Relaxed structures from a DFT study of GaAs (F-43m); in tension along [221]

They can include metastable forms, forms that only their symmetry keeps from distorting, and reference structures, such as a clean host or a free molecule. Many lattices were held, and may come from another functional.

The crystal (GaAs), relaxed in r2SCAN with its tensile strain held at 1% and its other strains free:
{"group": "Cm", "cell": {"a": 6.932, "b": 4.007, "c": 4.046, "beta": 125.32}, "sites": [["As", "2a", 0.2506, 0.5, 0.2512], ["Ga", "2a", 0.4994, 0.5, 0.9988]]}

The crystal (GaAs), relaxed in r2SCAN with its tensile strain held at 2.5% and its other strains free:
{"group": "Cm", "cell": {"a": 6.917, "b": 4.003, "c": 4.102, "beta": 125.44}, "sites": [["As", "2a", 0.2515, 0.5, 0.2528], ["Ga", "2a", 0.4985, 0.5, 0.9972]]}

The crystal (GaAs), relaxed in r2SCAN with its tensile strain held at 5% and its other strains free:
{"group": "Cm", "cell": {"a": 6.896, "b": 3.999, "c": 4.197, "beta": 125.72}, "sites": [["As", "2a", 0.2528, 0.5, 0.2548], ["Ga", "2a", 0.4972, 0.5, 0.9952]]}

The crystal (GaAs), relaxed in r2SCAN with its tensile strain held at 7.5% and its other strains free:
{"group": "Cm", "cell": {"a": 6.877, "b": 3.995, "c": 4.295, "beta": 126.1}, "sites": [["As", "2a", 0.254, 0.5, 0.2564], ["Ga", "2a", 0.496, 0.5, 0.9936]]}

The crystal (GaAs), relaxed in r2SCAN with its tensile strain held at 10% and its other strains free:
{"group": "Cm", "cell": {"a": 6.866, "b": 3.995, "c": 4.395, "beta": 126.6}, "sites": [["As", "2a", 0.255, 0.5, 0.2568], ["Ga", "2a", 0.495, 0.5, 0.9932]]}

The crystal (GaAs), relaxed in r2SCAN with its tensile strain held at 12.5% and its other strains free:
{"group": "Cm", "cell": {"a": 6.856, "b": 3.996, "c": 4.494, "beta": 127.06}, "sites": [["As", "2a", 0.2558, 0.5, 0.2571], ["Ga", "2a", 0.4942, 0.5, 0.9929]]}

The crystal (GaAs), relaxed in r2SCAN with its tensile strain held at 15% and its other strains free:
{"group": "Cm", "cell": {"a": 6.846, "b": 3.996, "c": 4.594, "beta": 127.58}, "sites": [["As", "2a", 0.2564, 0.5, 0.256], ["Ga", "2a", 0.4936, 0.5, 0.994]]}

The crystal (GaAs), relaxed in r2SCAN with its tensile strain held at 20% and its other strains free:
{"group": "Cm", "cell": {"a": 6.834, "b": 3.999, "c": 4.781, "beta": 128.06}, "sites": [["As", "2a", 0.2558, 0.5, 0.2482], ["Ga", "2a", 0.4942, 0.5, 0.0018]]}

The crystal (GaAs), relaxed in r2SCAN with its tensile strain held at 17.5% and its other strains free:
{"group": "Cm", "cell": {"a": 6.841, "b": 3.997, "c": 4.69, "beta": 127.94}, "sites": [["As", "2a", 0.2565, 0.5, 0.2532], ["Ga", "2a", 0.4935, 0.5, 0.9968]]}

The crystal (GaAs), relaxed in PBEsol with its tensile strain held at 1% and its other strains free:
{"group": "Cm", "cell": {"a": 6.921, "b": 4.001, "c": 4.04, "beta": 125.32}, "sites": [["As", "2a", 0.2507, 0.5, 0.2513], ["Ga", "2a", 0.4993, 0.5, 0.9987]]}

The crystal (GaAs), relaxed in PBEsol with its tensile strain held at 2.5% and its other strains free:
{"group": "Cm", "cell": {"a": 6.904, "b": 3.998, "c": 4.097, "beta": 125.47}, "sites": [["As", "2a", 0.2516, 0.5, 0.253], ["Ga", "2a", 0.4984, 0.5, 0.997]]}

The crystal (GaAs), relaxed in PBEsol with its tensile strain held at 5% and its other strains free:
{"group": "Cm", "cell": {"a": 6.878, "b": 3.993, "c": 4.192, "beta": 125.77}, "sites": [["As", "2a", 0.2531, 0.5, 0.2554], ["Ga", "2a", 0.4969, 0.5, 0.9946]]}

The crystal (GaAs), relaxed in PBEsol with its tensile strain held at 7.5% and its other strains free:
{"group": "Cm", "cell": {"a": 6.859, "b": 3.99, "c": 4.29, "beta": 126.21}, "sites": [["As", "2a", 0.2544, 0.5, 0.2569], ["Ga", "2a", 0.4956, 0.5, 0.9931]]}

The crystal (GaAs), relaxed in PBEsol with its tensile strain held at 10% and its other strains free:
{"group": "Cm", "cell": {"a": 6.848, "b": 3.988, "c": 4.39, "beta": 126.7}, "sites": [["As", "2a", 0.2557, 0.5, 0.258], ["Ga", "2a", 0.4943, 0.5, 0.992]]}

The crystal (GaAs), relaxed in PBEsol with its tensile strain held at 12.5% and its other strains free:
{"group": "Cm", "cell": {"a": 6.829, "b": 3.988, "c": 4.491, "beta": 127.28}, "sites": [["As", "2a", 0.2568, 0.5, 0.2586], ["Ga", "2a", 0.4932, 0.5, 0.9914]]}

The crystal (GaAs), relaxed in PBEsol with its tensile strain held at 15% and its other strains free:
{"group": "Cm", "cell": {"a": 6.821, "b": 3.99, "c": 4.595, "beta": 127.96}, "sites": [["As", "2a", 0.2579, 0.5, 0.2586], ["Ga", "2a", 0.4921, 0.5, 0.9914]]}

The crystal (GaAs), relaxed in PBEsol with its tensile strain held at 17.5% and its other strains free:
{"group": "Cm", "cell": {"a": 6.799, "b": 3.995, "c": 4.696, "beta": 128.6}, "sites": [["As", "2a", 0.2587, 0.5, 0.2582], ["Ga", "2a", 0.4913, 0.5, 0.9918]]}

The crystal (GaAs), relaxed in PBEsol with its tensile strain held at 22.5% and its other strains free:
{"group": "Cm", "cell": {"a": 6.769, "b": 4.0, "c": 4.898, "beta": 129.9}, "sites": [["As", "2a", 0.2601, 0.5, 0.2529], ["Ga", "2a", 0.4899, 0.5, 0.9971]]}

The crystal (GaAs), relaxed in PBEsol with its tensile strain held at 20% and its other strains free:
{"group": "Cm", "cell": {"a": 6.781, "b": 3.998, "c": 4.796, "beta": 129.2}, "sites": [["As", "2a", 0.2594, 0.5, 0.2563], ["Ga", "2a", 0.4906, 0.5, 0.9937]]}

The crystal (GaAs), relaxed in PBEsol with its tensile strain held at 20.63% and its other strains free:
{"group": "Cm", "cell": {"a": 6.78, "b": 3.999, "c": 4.821, "beta": 129.35}, "sites": [["As", "2a", 0.2595, 0.5, 0.2556], ["Ga", "2a", 0.4905, 0.5, 0.9944]]}

The crystal (GaAs), relaxed in PBEsol with its tensile strain held at 21.25% and its other strains free:
{"group": "Cm", "cell": {"a": 6.778, "b": 4.0, "c": 4.844, "beta": 129.42}, "sites": [["As", "2a", 0.2595, 0.5, 0.2546], ["Ga", "2a", 0.4905, 0.5, 0.9954]]}

The crystal (GaAs), relaxed in RPBE with its tensile strain held at 1% and its other strains free:
{"group": "Cm", "cell": {"a": 7.101, "b": 4.101, "c": 4.143, "beta": 125.31}, "sites": [["As", "2a", 0.2506, 0.5, 0.2511], ["Ga", "2a", 0.4994, 0.5, 0.9989]]}

The crystal (GaAs), relaxed in RPBE with its tensile strain held at 2.5% and its other strains free:
{"group": "Cm", "cell": {"a": 7.086, "b": 4.099, "c": 4.199, "beta": 125.41}, "sites": [["As", "2a", 0.2514, 0.5, 0.2525], ["Ga", "2a", 0.4986, 0.5, 0.9975]]}

The crystal (GaAs), relaxed in RPBE with its tensile strain held at 5% and its other strains free:
{"group": "Cm", "cell": {"a": 7.067, "b": 4.097, "c": 4.296, "beta": 125.66}, "sites": [["As", "2a", 0.2524, 0.5, 0.2542], ["Ga", "2a", 0.4976, 0.5, 0.9958]]}

The crystal (GaAs), relaxed in RPBE with its tensile strain held at 7.5% and its other strains free:
{"group": "Cm", "cell": {"a": 7.056, "b": 4.094, "c": 4.396, "beta": 126.01}, "sites": [["As", "2a", 0.2534, 0.5, 0.255], ["Ga", "2a", 0.4966, 0.5, 0.995]]}

The crystal (GaAs), relaxed in RPBE with its tensile strain held at 10% and its other strains free:
{"group": "Cm", "cell": {"a": 7.045, "b": 4.092, "c": 4.494, "beta": 126.34}, "sites": [["As", "2a", 0.2542, 0.5, 0.2556], ["Ga", "2a", 0.4958, 0.5, 0.9944]]}

The crystal (GaAs), relaxed in RPBE with its tensile strain held at 12.5% and its other strains free:
{"group": "Cm", "cell": {"a": 7.037, "b": 4.091, "c": 4.594, "beta": 126.7}, "sites": [["As", "2a", 0.2547, 0.5, 0.2549], ["Ga", "2a", 0.4953, 0.5, 0.9951]]}

The crystal (GaAs), relaxed in RPBE with its tensile strain held at 15% and its other strains free:
{"group": "Cm", "cell": {"a": 7.025, "b": 4.092, "c": 4.69, "beta": 126.98}, "sites": [["As", "2a", 0.2549, 0.5, 0.2532], ["Ga", "2a", 0.4951, 0.5, 0.9968]]}

The crystal (GaAs), relaxed in RPBE with its tensile strain held at 17.5% and its other strains free:
{"group": "Cm", "cell": {"a": 7.024, "b": 4.092, "c": 4.78, "beta": 126.94}, "sites": [["As", "2a", 0.254, 0.5, 0.2482], ["Ga", "2a", 0.496, 0.5, 0.0018]]}

The crystal (GaAs), relaxed in RPBE with its tensile strain held at 20% and its other strains free:
{"group": "Cm", "cell": {"a": 7.021, "b": 4.091, "c": 4.862, "beta": 126.6}, "sites": [["As", "2a", 0.2521, 0.5, 0.2404], ["Ga", "2a", 0.4979, 0.5, 0.0096]]}

The crystal (GaAs), relaxed in RPBE with its tensile strain held at 15.85% and its other strains free:
{"group": "Cm", "cell": {"a": 7.027, "b": 4.092, "c": 4.722, "beta": 127.02}, "sites": [["As", "2a", 0.2546, 0.5, 0.2516], ["Ga", "2a", 0.4954, 0.5, 0.9984]]}
